Relaxed point defects in CaSrSeTe (R3m)

Each is one defect in a periodic cell, named by the atoms that it adds and removes. Nearby atoms may have rearranged, and its site needn't be the most stable one. Unless it was free, the lattice is the bulk crystal's, which may come from another functional.

Ca in place of one Se atom (Ca13Se11Sr12Te12, charge +2), loosely relaxed in r2SCAN+rVV10:
48
Lattice="-8.8847 2.5648 -7.2869 -2.2212 -8.9768 -7.2869 -11.1059 1.2824 7.2869" pbc="T T T"
Sr -11.123 -3.823 -11.143
Te -11.073 -6.395 -9.15
Te -6.654 -6.417 -9.118
Te -13.377 -2.601 -9.108
Te -8.884 -2.555 -9.118
Ca -17.242 -5.406 -7.257
Ca -13.237 -5.143 -7.26
Ca -8.889 -5.134 -7.293
Ca -11.158 -1.37 -7.269
Ca -6.67 -1.333 -7.251
Ca -4.488 -5.114 -7.248
Ca -15.513 -1.265 -7.205
Ca -19.995 -3.855 -7.142
Se -4.508 -7.668 -5.671
Se -8.889 -0.07 -5.672
Se -8.898 -7.683 -5.609
Se -15.463 -3.872 -5.581
Se -11.101 -3.868 -5.609
Se -6.725 -3.883 -5.643
Se -13.324 0 -5.631
Sr -11.033 1.319 -3.964
Sr -11.108 -6.417 -3.884
Sr -4.548 -2.631 -3.907
Sr -6.649 1.249 -3.853
Sr -15.52 -6.427 -3.795
Sr -6.699 -6.413 -3.845
Sr -17.749 -2.555 -3.838
Sr -8.903 -2.597 -3.846
Sr -13.297 -2.549 -3.827
Sr -15.519 1.295 -3.827
Te -2.415 -1.395 -1.917
Te -11.082 -1.112 -1.914
Te -13.159 2.496 -1.917
Te -15.534 -1.28 -1.808
Te -6.715 -1.318 -1.823
Te -13.256 -5.158 -1.65
Te -17.757 2.636 -1.653
Te -8.945 -5.165 -1.639
Ca -11.079 -3.26 0.026
Ca -0.511 -0.295 -0.038
Ca -13.323 0.001 0.047
Ca -4.545 -0.005 0.017
Ca -8.848 0.079 0.025
Se -13.334 -2.518 1.666
Se -8.863 -2.484 1.703
Se -15.51 1.248 1.669
Se -11.099 1.282 1.67
Sr -11.104 -1.254 3.493

Ca in place of one Se atom (Ca13Se11Sr12Te12, charge +4), loosely relaxed in r2SCAN+rVV10:
48
Lattice="-8.8847 2.5648 -7.2869 -2.2212 -8.9768 -7.2869 -11.1059 1.2824 7.2869" pbc="T T T"
Sr -11.304 -3.714 -10.98
Te -11.043 -6.378 -9.196
Te -6.671 -6.414 -9.145
Te -8.891 -2.571 -9.144
Te -13.473 -2.563 -9.048
Ca -17.17 -5.438 -7.329
Ca -13.236 -5.144 -7.261
Ca -8.89 -5.135 -7.293
Ca -11.176 -1.366 -7.271
Ca -4.494 -5.107 -7.241
Ca -6.668 -1.343 -7.24
Ca -15.54 -1.281 -7.113
Se -4.421 -7.654 -5.689
Se -6.739 -3.894 -5.654
Se -8.837 -0.007 -5.688
Se -8.894 -7.693 -5.621
Se -11.107 -3.859 -5.622
Se -13.311 0.007 -5.629
Se -15.537 -3.873 -5.548
Sr -11.009 1.335 -4.004
Sr -11.101 -6.411 -3.942
Sr -6.697 -6.429 -3.873
Sr -8.913 -2.59 -3.872
Sr -4.577 -2.646 -3.939
Sr -15.537 -6.442 -3.807
Sr -13.282 -2.53 -3.842
Sr -15.495 1.3 -3.843
Sr -17.58 -2.457 -3.658
Sr -6.646 1.036 -3.691
Te -2.466 -1.428 -1.96
Te -11.066 -1.057 -1.956
Te -13.11 2.48 -1.956
Te -6.733 -1.419 -1.759
Te -15.451 -1.227 -1.734
Te -13.257 -5.154 -1.634
Te -8.953 -5.176 -1.588
Te -17.753 2.636 -1.631
Ca -11.127 -6.423 -0.08
Ca -0.581 -0.34 -0.135
Ca -11.068 -3.176 -0.045
Ca -4.548 -0.022 0.015
Ca -8.847 0.081 0.025
Ca -13.271 0.029 0.073
Se -13.305 -2.579 1.665
Se -8.9 -2.545 1.738
Se -15.547 1.301 1.666
Se -11.089 1.288 1.673
Sr -11.123 -1.261 3.481

Ca in place of one Se atom (Ca13Se11Sr12Te12, charge -2), relaxed in r2SCAN+rVV10:
48
Lattice="-8.8847 2.5648 -7.2869 -2.2212 -8.9768 -7.2869 -11.1059 1.2824 7.2869" pbc="T T T"
Sr -11.069 -3.854 -11.287
Te -11.04 -6.382 -9.159
Te -13.337 -2.614 -9.152
Te -6.67 -6.398 -9.124
Te -8.877 -2.584 -9.131
Ca -13.221 -5.144 -7.266
Ca -8.889 -5.135 -7.283
Ca -4.499 -5.11 -7.26
Ca -11.138 -1.383 -7.287
Ca -6.673 -1.348 -7.265
Ca -15.473 -1.24 -7.253
Ca -9.382 2.288 -7.252
Ca -17.269 -5.394 -7.176
Ca -20.006 -3.87 -7.019
Se -4.609 -7.659 -5.676
Se -8.924 -0.144 -5.679
Se -8.909 -7.679 -5.608
Se -11.095 -3.877 -5.609
Se -6.721 -3.881 -5.642
Se -15.363 -3.841 -5.63
Se -13.305 0.01 -5.643
Sr -17.798 -2.596 -4
Sr -11.008 1.335 -3.962
Sr -6.634 1.33 -4.004
Sr -11.105 -6.414 -3.86
Sr -4.533 -2.619 -3.9
Sr -15.56 -6.407 -3.818
Sr -6.714 -6.405 -3.838
Sr -13.279 -2.561 -3.821
Sr -8.899 -2.605 -3.839
Sr -15.52 1.314 -3.824
Te -2.385 -1.376 -1.91
Te -15.569 -1.297 -1.87
Te -6.706 -1.269 -1.868
Te -11.073 -1.128 -1.901
Te -13.172 2.512 -1.903
Te -13.276 -5.162 -1.669
Te -17.769 2.617 -1.675
Te -8.945 -5.161 -1.627
Ca -13.349 -0.017 0.018
Ca -4.548 0.017 -0.001
Ca -8.843 0.084 0.019
Ca -11.096 -3.295 0.103
Se -13.405 -2.467 1.637
Se -15.494 1.159 1.636
Se -8.794 -2.432 1.658
Se -11.108 1.276 1.668
Sr -11.107 -1.297 3.468

Ca in place of one Se atom (Ca13Se11Sr12Te12, charge +3, atomic moments summing to 0.2 μB), loosely relaxed in r2SCAN+rVV10:
48
Lattice="-8.8847 2.5648 -7.2869 -2.2212 -8.9768 -7.2869 -11.1059 1.2824 7.2869" pbc="T T T"
Sr -11.186 -3.784 -11.078
Te -11.062 -6.388 -9.165
Te -6.661 -6.416 -9.127
Te -13.407 -2.588 -9.087
Te -8.886 -2.562 -9.126
Ca -17.207 -5.424 -7.279
Ca -13.238 -5.143 -7.26
Ca -8.888 -5.134 -7.29
Ca -11.164 -1.369 -7.269
Ca -4.497 -5.109 -7.242
Ca -15.517 -1.267 -7.176
Ca -6.67 -1.344 -7.242
Se -4.465 -7.663 -5.675
Se -8.867 -0.04 -5.674
Se -8.896 -7.69 -5.613
Se -15.496 -3.87 -5.566
Se -11.105 -3.863 -5.614
Se -6.73 -3.889 -5.641
Se -13.318 0.003 -5.633
Sr -11.029 1.324 -3.975
Sr -11.104 -6.414 -3.92
Sr -6.694 -6.424 -3.857
Sr -8.909 -2.591 -3.858
Sr -4.56 -2.637 -3.914
Sr -15.529 -6.437 -3.798
Sr -17.691 -2.522 -3.768
Sr -13.292 -2.537 -3.835
Sr -6.646 1.177 -3.791
Sr -15.504 1.295 -3.835
Te -2.436 -1.409 -1.933
Te -11.078 -1.09 -1.929
Te -13.143 2.489 -1.926
Te -15.506 -1.26 -1.781
Te -6.722 -1.345 -1.804
Te -13.26 -5.155 -1.637
Te -8.943 -5.167 -1.615
Te -17.753 2.631 -1.637
Ca -0.545 -0.318 -0.073
Ca -11.112 -6.417 -0.004
Ca -11.076 -3.218 0.005
Ca -4.544 -0.011 0.017
Ca -8.849 0.078 0.026
Ca -13.304 0.01 0.058
Se -13.325 -2.544 1.668
Se -8.877 -2.512 1.719
Se -15.527 1.268 1.669
Se -11.097 1.284 1.673
Sr -11.116 -1.258 3.489

Ca in place of one Se atom (Ca13Se11Sr12Te12, charge +1, atomic moments summing to 0.3 μB), relaxed in r2SCAN+rVV10:
48
Lattice="-8.8847 2.5648 -7.2869 -2.2212 -8.9768 -7.2869 -11.1059 1.2824 7.2869" pbc="T T T"
Sr -11.104 -3.813 -11.223
Te -11.052 -6.385 -9.166
Te -6.667 -6.405 -9.132
Te -13.35 -2.609 -9.119
Te -8.881 -2.572 -9.131
Ca -13.229 -5.147 -7.267
Ca -8.885 -5.131 -7.294
Ca -4.492 -5.111 -7.258
Ca -11.146 -1.377 -7.273
Ca -6.67 -1.339 -7.258
Ca -9.377 2.278 -7.282
Ca -17.257 -5.415 -7.205
Ca -15.496 -1.255 -7.227
Ca -19.989 -3.85 -7.043
Se -4.551 -7.668 -5.667
Se -8.913 -0.11 -5.665
Se -8.904 -7.672 -5.604
Se -15.408 -3.863 -5.601
Se -11.094 -3.879 -5.603
Se -6.724 -3.885 -5.636
Se -13.316 0.004 -5.633
Sr -17.802 -2.586 -3.954
Sr -4.544 -2.627 -3.882
Sr -11.031 1.322 -3.946
Sr -6.63 1.262 -3.935
Sr -15.525 -6.422 -3.796
Sr -11.114 -6.42 -3.847
Sr -6.704 -6.411 -3.824
Sr -13.3 -2.556 -3.813
Sr -8.901 -2.605 -3.825
Sr -15.524 1.298 -3.813
Te -2.398 -1.387 -1.899
Te -11.085 -1.115 -1.905
Te -13.166 2.494 -1.905
Te -15.576 -1.3 -1.844
Te -6.71 -1.285 -1.833
Te -13.259 -5.164 -1.636
Te -8.944 -5.167 -1.615
Te -17.762 2.636 -1.638
Ca -13.345 -0.013 0.021
Ca -4.542 0.01 0.013
Ca -8.848 0.087 0.019
Ca -11.096 -3.266 0.082
Se -13.383 -2.464 1.661
Se -8.825 -2.442 1.684
Se -15.486 1.179 1.661
Se -11.098 1.284 1.668
Sr -11.1 -1.261 3.49

Ca in place of one Te atom (Ca13Se12Sr12Te11, charge +2), relaxed in r2SCAN+rVV10:
48
Lattice="-8.8847 2.5648 -7.2869 -2.2212 -8.9768 -7.2869 -11.1059 1.2824 7.2869" pbc="T T T"
Sr -11.119 -3.884 -11.178
Te -6.673 -6.455 -9.103
Te -13.325 -2.569 -9.137
Te -8.918 -2.551 -9.107
Ca -11.03 -6.395 -7.907
Ca -22.207 -5.125 -7.283
Ca -17.837 -5.122 -7.299
Ca -11.117 -1.269 -7.3
Ca -13.779 -4.898 -7.208
Ca -8.398 -4.842 -7.166
Se -9.033 -7.607 -5.886
Se -11.099 -4.019 -5.889
Se -4.46 -7.687 -5.671
Se -20.019 -3.862 -5.662
Se -13.322 0.002 -5.657
Se -8.888 -0.019 -5.674
Se -15.692 -3.787 -5.574
Se -6.492 -3.747 -5.553
Sr -15.543 -6.417 -3.875
Sr -11.106 -6.411 -3.868
Sr -6.658 -6.407 -3.888
Sr -13.349 -2.564 -3.882
Sr -8.878 -2.559 -3.887
Sr -15.557 1.262 -3.879
Sr -11.062 1.308 -3.895
Sr -6.699 1.288 -3.9
Sr -17.845 -2.615 -3.782
Sr -4.354 -2.511 -3.831
Te -13.33 -5.133 -1.877
Te -8.88 -5.123 -1.863
Te -11.114 -1.298 -1.886
Te -17.774 2.569 -1.878
Te -13.342 2.569 -1.885
Te -15.555 -1.287 -1.845
Te -6.673 -1.272 -1.848
Te -2.185 -1.26 -1.833
Ca -11.138 -3.912 -0.009
Ca -15.471 -3.84 0.002
Ca -6.667 -3.85 -0.005
Ca -13.337 -0.006 -0.032
Ca -4.438 -0.018 -0.009
Ca -17.722 0.065 -0.001
Ca -8.921 -0.526 0.087
Se -10.969 1.356 1.397
Se -13.286 -2.562 1.632
Se -15.523 1.318 1.63
Se -8.904 -2.729 1.72
Sr -11.109 -1.275 3.415

Ca in place of one Te atom (Ca13Se12Sr12Te11, charge +4), relaxed in r2SCAN+rVV10:
48
Lattice="-8.8847 2.5648 -7.2869 -2.2212 -8.9768 -7.2869 -11.1059 1.2824 7.2869" pbc="T T T"
Sr -11.124 -3.699 -11.352
Te -13.284 -2.622 -9.153
Te -6.776 -6.467 -9.107
Te -8.988 -2.635 -9.109
Ca -11.076 -6.403 -7.434
Ca -17.823 -5.113 -7.316
Ca -11.123 -1.267 -7.321
Ca -13.858 -4.841 -7.163
Ca -8.351 -4.82 -7.11
Se -9.05 -7.607 -5.873
Se -11.11 -4.038 -5.878
Se -4.448 -7.691 -5.664
Se -13.386 -0.036 -5.718
Se -8.884 -0.008 -5.665
Se -20.044 -3.878 -5.636
Se -15.729 -3.771 -5.544
Se -6.457 -3.729 -5.534
Sr -11.216 1.218 -4.086
Sr -6.545 1.192 -4.066
Sr -6.638 -6.396 -3.885
Sr -13.37 -2.558 -3.855
Sr -8.855 -2.549 -3.883
Sr -15.563 1.242 -3.855
Sr -15.556 -6.397 -3.845
Sr -11.106 -6.414 -3.753
Sr -17.864 -2.623 -3.765
Sr -4.326 -2.497 -3.832
Te -13.343 -5.115 -1.858
Te -8.861 -5.114 -1.864
Te -11.065 -1.215 -1.917
Te -6.69 -1.214 -1.867
Te -17.766 2.541 -1.857
Te -13.246 2.568 -1.917
Te -15.565 -1.292 -1.848
Te -2.172 -1.252 -1.829
Ca -13.326 0.001 -0.083
Ca -13.316 -7.688 -0.005
Ca -11.12 -3.902 -0.028
Ca -6.686 -3.861 -0.012
Ca -15.493 -3.822 -0.02
Ca -17.719 0.034 -0.02
Ca -4.438 -0.023 -0.031
Ca -8.901 -0.611 0.124
Se -10.929 1.381 1.367
Se -13.268 -2.489 1.57
Se -15.452 1.297 1.57
Se -8.909 -2.764 1.746
Sr -11.099 -1.296 3.442

Ca in place of one Te atom (Ca13Se12Sr12Te11, charge +3, atomic moments summing to 0.2 μB), relaxed in r2SCAN+rVV10:
48
Lattice="-8.8847 2.5648 -7.2869 -2.2212 -8.9768 -7.2869 -11.1059 1.2824 7.2869" pbc="T T T"
Sr -11.12 -3.831 -11.229
Te -13.31 -2.578 -9.15
Te -6.699 -6.46 -9.108
Te -8.94 -2.573 -9.109
Ca -11.08 -6.403 -7.591
Ca -17.842 -5.121 -7.301
Ca -11.118 -1.259 -7.309
Ca -13.842 -4.852 -7.213
Ca -8.364 -4.828 -7.168
Se -9.045 -7.604 -5.896
Se -11.107 -4.035 -5.899
Se -4.454 -7.69 -5.669
Se -13.334 -0.005 -5.675
Se -8.886 -0.013 -5.67
Se -20.031 -3.87 -5.65
Se -15.713 -3.775 -5.563
Se -6.478 -3.741 -5.552
Sr -11.108 1.281 -3.957
Sr -15.549 -6.406 -3.872
Sr -6.649 -6.398 -3.895
Sr -13.363 -2.559 -3.875
Sr -8.866 -2.559 -3.895
Sr -15.561 1.248 -3.874
Sr -6.657 1.262 -3.943
Sr -11.103 -6.412 -3.801
Sr -17.853 -2.616 -3.777
Sr -4.338 -2.504 -3.843
Te -13.337 -5.124 -1.874
Te -8.867 -5.119 -1.859
Te -11.099 -1.274 -1.9
Te -6.668 -1.26 -1.863
Te -17.774 2.552 -1.871
Te -13.316 2.566 -1.901
Te -15.562 -1.29 -1.846
Te -2.173 -1.255 -1.841
Ca -13.345 -0.01 -0.053
Ca -13.32 -7.689 -0.002
Ca -11.135 -3.915 -0.014
Ca -15.473 -3.833 -0.004
Ca -6.665 -3.849 -0.005
Ca -4.427 -0.024 -0.022
Ca -17.718 0.057 -0.003
Ca -8.904 -0.59 0.077
Se -10.938 1.377 1.352
Se -13.277 -2.547 1.613
Se -15.507 1.317 1.613
Se -8.903 -2.747 1.727
Sr -11.102 -1.287 3.415

Ca in place of one Te atom (Ca13Se12Sr12Te11, charge +1, atomic moments summing to 0.3 μB), relaxed in r2SCAN+rVV10:
48
Lattice="-8.8847 2.5648 -7.2869 -2.2212 -8.9768 -7.2869 -11.1059 1.2824 7.2869" pbc="T T T"
Sr -11.141 -3.88 -11.122
Te -6.646 -6.45 -9.097
Te -13.346 -2.504 -9.134
Te -8.902 -2.531 -9.102
Ca -11.022 -6.375 -7.971
Ca -17.847 -5.12 -7.286
Ca -13.765 -4.911 -7.283
Ca -15.538 -1.278 -7.283
Ca -11.122 -1.252 -7.289
Ca -8.887 2.563 -7.279
Ca -8.41 -4.851 -7.172
Se -9.001 -7.615 -5.881
Se -11.094 -3.985 -5.88
Se -4.449 -7.696 -5.661
Se -8.889 -0.009 -5.665
Se -20.037 -3.875 -5.648
Se -15.68 -3.795 -5.593
Se -6.499 -3.752 -5.557
Se -13.3 0.014 -5.636
Sr -15.545 -6.42 -3.896
Sr -11.092 -6.403 -3.898
Sr -6.65 -6.418 -3.876
Sr -13.345 -2.564 -3.909
Sr -8.883 -2.548 -3.875
Sr -15.558 1.265 -3.908
Sr -17.846 -2.613 -3.804
Sr -4.348 -2.51 -3.845
Sr -11.019 1.331 -3.774
Sr -6.708 1.267 -3.839
Te -13.329 -5.143 -1.882
Te -8.879 -5.125 -1.856
Te -11.167 -1.357 -1.871
Te -15.565 -1.291 -1.851
Te -13.421 2.549 -1.875
Te -17.781 2.573 -1.881
Te -6.62 -1.327 -1.845
Te -2.177 -1.257 -1.842
Ca -11.139 -3.923 0.002
Ca -15.47 -3.845 0.01
Ca -8.918 -0.497 0.007
Ca -13.346 -0.011 -0.029
Ca -4.423 -0.032 0
Ca -17.727 0.068 0.009
Se -10.987 1.348 1.404
Se -13.291 -2.571 1.629
Se -15.533 1.317 1.628
Se -8.905 -2.71 1.696
Sr -11.11 -1.274 3.391

Te in place of one Sr atom (Ca23Se23Sr22Te24, charge +2), relaxed in r2SCAN+rVV10:
92
Lattice="0 2.5648 14.5738 13.3271 -2.5648 7.2869 11.1059 11.5416 0" pbc="T T T"
Se 2.228 1.26 1.596
Se 11.105 8.978 1.588
Sr 4.431 2.571 3.427
Sr 8.886 2.562 3.427
Sr 6.663 6.414 3.41
Sr 11.105 6.428 3.433
Sr 13.319 10.262 3.422
Te 6.665 3.847 5.442
Te 11.107 3.848 5.444
Te 17.814 7.686 5.431
Te 11.103 11.546 5.45
Te 4.435 -0.009 5.47
Te 8.905 -0.038 5.45
Te 8.877 7.708 5.469
Te 13.339 7.709 5.47
Ca 13.323 -2.523 7.328
Ca 2.212 1.279 7.29
Ca 6.669 1.294 7.28
Ca 11.111 1.287 7.279
Ca 15.542 1.289 7.277
Ca 4.441 5.127 7.274
Ca 8.89 5.123 7.28
Ca 13.326 5.122 7.28
Ca 17.772 5.115 7.274
Ca 11.106 8.987 7.292
Ca 15.595 8.954 7.263
Ca 19.927 9.008 7.339
Se 11.09 -1.307 8.886
Se 4.437 2.566 8.904
Se 8.886 2.557 8.909
Se 13.326 2.558 8.905
Se 17.768 2.564 8.908
Se 6.653 6.42 8.893
Se 11.108 6.416 8.904
Se 15.564 6.42 8.893
Se 20.008 6.432 8.879
Se 17.766 10.257 8.913
Se 9.01 10.333 9.011
Se 13.197 10.334 9.01
Sr 13.354 7.677 10.645
Sr 8.884 0.008 10.715
Sr 13.321 -0.001 10.695
Sr 11.102 3.847 10.685
Sr 15.535 3.847 10.687
Sr 2.223 3.887 10.653
Sr 6.666 3.854 10.685
Sr 8.859 7.672 10.65
Sr 17.772 7.692 10.71
Sr 22.216 7.693 10.708
Sr 15.569 11.539 10.658
Te 11.104 11.545 10.854
Te 11.109 9.163 12.57
Te 13.16 12.738 12.58
Te 6.622 1.294 12.735
Te 4.424 5.097 12.735
Te 17.751 5.124 12.721
Te 8.898 5.164 12.735
Te 13.297 5.179 12.727
Te 6.682 8.982 12.72
Te 15.525 8.996 12.72
Te 11.113 1.285 12.754
Te 15.522 1.287 12.75
Te 19.999 8.973 12.757
Ca 13.327 2.617 14.541
Ca 19.944 6.386 14.544
Ca 4.509 2.613 14.637
Ca 8.874 2.569 14.563
Ca 11.096 6.344 14.631
Ca 6.654 6.42 14.566
Ca 15.54 6.425 14.557
Ca 8.855 10.239 14.615
Ca 13.353 10.245 14.611
Ca 17.764 10.262 14.558
Ca 22.219 10.259 14.581
Se 11.111 3.842 16.19
Se 6.671 3.861 16.207
Se 15.534 3.857 16.175
Se 8.911 7.701 16.175
Se 13.295 7.709 16.171
Se 17.76 7.69 16.18
Se 19.985 11.544 16.191
Se 15.527 11.563 16.168
Se 13.324 -0.137 16.297
Sr 11.099 1.307 17.949
Sr 19.962 8.961 17.935
Sr 6.661 1.286 17.984
Sr 13.332 5.133 17.992
Sr 17.763 5.124 17.981
Sr 15.545 8.98 17.983
Te 22.373 10.162 19.868
Te 13.325 2.544 20.008
Te 15.551 6.415 20.012

Te in place of one Ca atom (Ca22Se23Sr23Te24, charge +2), relaxed in r2SCAN+rVV10:
92
Lattice="0 2.5648 14.5738 13.3271 -2.5648 7.2869 11.1059 11.5416 0" pbc="T T T"
Se 2.178 1.262 1.593
Se 11.107 9.021 1.597
Sr 8.893 2.562 3.442
Sr 6.662 6.411 3.445
Sr 13.327 10.264 3.442
Sr 4.465 2.586 3.459
Sr 11.104 6.382 3.462
Te 4.447 0.002 5.466
Te 8.909 -0.015 5.482
Te 6.675 3.85 5.477
Te 11.139 3.811 5.466
Te 8.899 7.693 5.471
Te 13.328 7.692 5.466
Te 17.811 7.683 5.463
Te 11.109 11.538 5.469
Ca 2.219 1.283 7.291
Ca 6.67 1.293 7.299
Ca 15.594 1.326 7.349
Ca 4.456 5.138 7.303
Ca 8.895 5.125 7.308
Ca 13.331 5.128 7.318
Ca 17.772 5.128 7.313
Ca 11.113 8.975 7.306
Ca 15.555 8.964 7.296
Ca 11.064 1.323 7.354
Ca 19.942 8.989 7.352
Se 11.156 -1.301 8.884
Se 4.436 2.556 8.938
Se 13.33 2.554 8.933
Se 17.775 2.568 8.942
Se 6.673 6.413 8.929
Se 11.105 6.414 8.922
Se 15.552 6.41 8.924
Se 20.001 6.415 8.937
Se 8.88 10.27 8.933
Se 13.343 10.273 8.936
Se 17.764 10.267 8.928
Se 8.882 2.562 8.951
Sr 8.858 0.009 10.743
Sr 13.331 0.003 10.735
Sr 2.255 3.867 10.666
Sr 6.659 3.862 10.723
Sr 11.115 3.862 10.726
Sr 15.542 3.853 10.727
Sr 8.894 7.696 10.719
Sr 13.32 7.69 10.712
Sr 17.762 7.691 10.721
Sr 22.211 7.702 10.732
Sr 11.106 11.503 10.659
Sr 15.581 11.531 10.674
Te 15.527 9.014 12.748
Te 6.623 1.292 12.759
Te 11.097 1.282 12.755
Te 15.554 1.281 12.759
Te 4.426 5.127 12.767
Te 8.88 5.137 12.768
Te 13.328 5.14 12.763
Te 17.763 5.138 12.763
Te 6.681 9.009 12.752
Te 11.106 9 12.764
Te 19.987 8.979 12.754
Te 13.218 12.886 12.866
Ca 4.496 2.59 14.639
Ca 8.874 2.571 14.585
Ca 13.33 2.567 14.576
Ca 6.666 6.424 14.595
Ca 11.104 6.417 14.587
Ca 15.546 6.42 14.583
Ca 19.992 6.404 14.585
Ca 8.874 10.199 14.635
Ca 13.337 10.208 14.629
Ca 17.762 10.264 14.591
Ca 22.218 10.256 14.578
Se 13.329 0.004 16.245
Se 11.117 3.843 16.22
Se 15.541 3.849 16.225
Se 6.668 3.859 16.232
Se 8.892 7.692 16.231
Se 13.323 7.698 16.229
Se 17.766 7.695 16.205
Se 15.539 11.547 16.22
Se 20.001 11.532 16.221
Sr 19.958 8.951 17.946
Sr 6.671 1.282 18.01
Sr 11.077 1.3 17.952
Sr 17.783 5.129 18.006
Sr 13.33 5.164 17.953
Sr 15.559 8.977 18.015
Te 15.536 6.381 20.04
Te 13.326 2.447 20.162
Te 22.317 10.314 20.157
Te 13.328 -0.003 21.747

One Ca vacancy (Ca22Se23Sr23Te23, charge -2), relaxed in r2SCAN+rVV10:
91
Lattice="0 2.5648 14.5738 13.3271 -2.5648 7.2869 11.1059 11.5416 0" pbc="T T T"
Se 2.351 1.362 1.696
Se 11.106 8.816 1.69
Sr 13.276 10.284 3.306
Sr 4.478 2.582 3.432
Sr 8.889 2.557 3.416
Sr 6.679 6.428 3.406
Sr 11.106 6.371 3.438
Te 4.419 -0.01 5.444
Te 8.857 0.011 5.444
Te 8.88 7.715 5.448
Te 13.324 7.712 5.449
Te 11.105 11.545 5.439
Te 11.098 3.824 5.48
Te 6.679 3.868 5.467
Te 17.759 7.704 5.457
Ca 11.117 1.211 7.293
Ca 15.527 1.218 7.286
Ca 2.214 1.282 7.286
Ca 6.645 1.276 7.287
Ca 4.422 5.12 7.295
Ca 8.892 5.143 7.288
Ca 13.326 5.137 7.279
Ca 17.775 5.134 7.283
Ca 11.102 8.988 7.284
Ca 15.541 8.987 7.286
Ca 20.045 8.997 7.285
Se 4.438 2.567 8.91
Se 8.859 2.588 8.91
Se 13.328 2.581 8.903
Se 17.786 2.587 8.913
Se 6.658 6.418 8.91
Se 11.108 6.414 8.918
Se 15.548 6.413 8.916
Se 19.98 6.413 8.904
Se 8.887 10.256 8.913
Se 13.312 10.256 8.911
Se 17.74 10.263 8.916
Se 10.964 -1.206 8.981
Sr 13.322 -0.053 10.593
Sr 22.262 7.722 10.594
Sr 8.845 0.023 10.723
Sr 6.652 3.848 10.701
Sr 11.104 3.827 10.69
Sr 15.549 3.835 10.69
Sr 8.88 7.698 10.699
Sr 13.333 7.699 10.701
Sr 17.776 7.705 10.699
Sr 15.521 11.549 10.728
Sr 2.19 3.824 10.767
Sr 11.102 11.571 10.767
Te 11.123 1.275 12.733
Te 15.531 1.278 12.73
Te 4.455 5.14 12.731
Te 8.889 5.124 12.733
Te 13.327 5.122 12.733
Te 17.765 5.125 12.738
Te 11.107 8.945 12.73
Te 6.67 8.968 12.747
Te 15.548 8.967 12.75
Te 20.004 8.969 12.734
Te 13.337 12.806 12.74
Te 6.646 1.301 12.769
Ca 4.368 2.582 14.579
Ca 8.901 2.556 14.582
Ca 13.326 2.552 14.583
Ca 6.665 6.406 14.58
Ca 11.11 6.404 14.583
Ca 15.542 6.409 14.582
Ca 19.992 6.42 14.571
Ca 8.933 10.306 14.573
Ca 13.283 10.298 14.576
Ca 17.777 10.253 14.571
Ca 22.213 10.261 14.577
Se 13.324 -0.006 16.195
Se 6.687 3.846 16.194
Se 11.107 3.845 16.201
Se 15.551 3.843 16.2
Se 8.878 7.668 16.199
Se 13.335 7.665 16.202
Se 17.765 7.689 16.207
Se 15.557 11.532 16.191
Se 19.987 11.543 16.198
Sr 6.65 1.286 17.979
Sr 11.126 1.265 18.05
Sr 13.328 5.105 18.016
Sr 17.765 5.129 17.993
Sr 15.534 8.984 17.987
Sr 20.001 8.988 18.01
Te 13.32 2.58 20.023
Te 15.552 6.416 20.036
Te 22.188 10.248 20.021
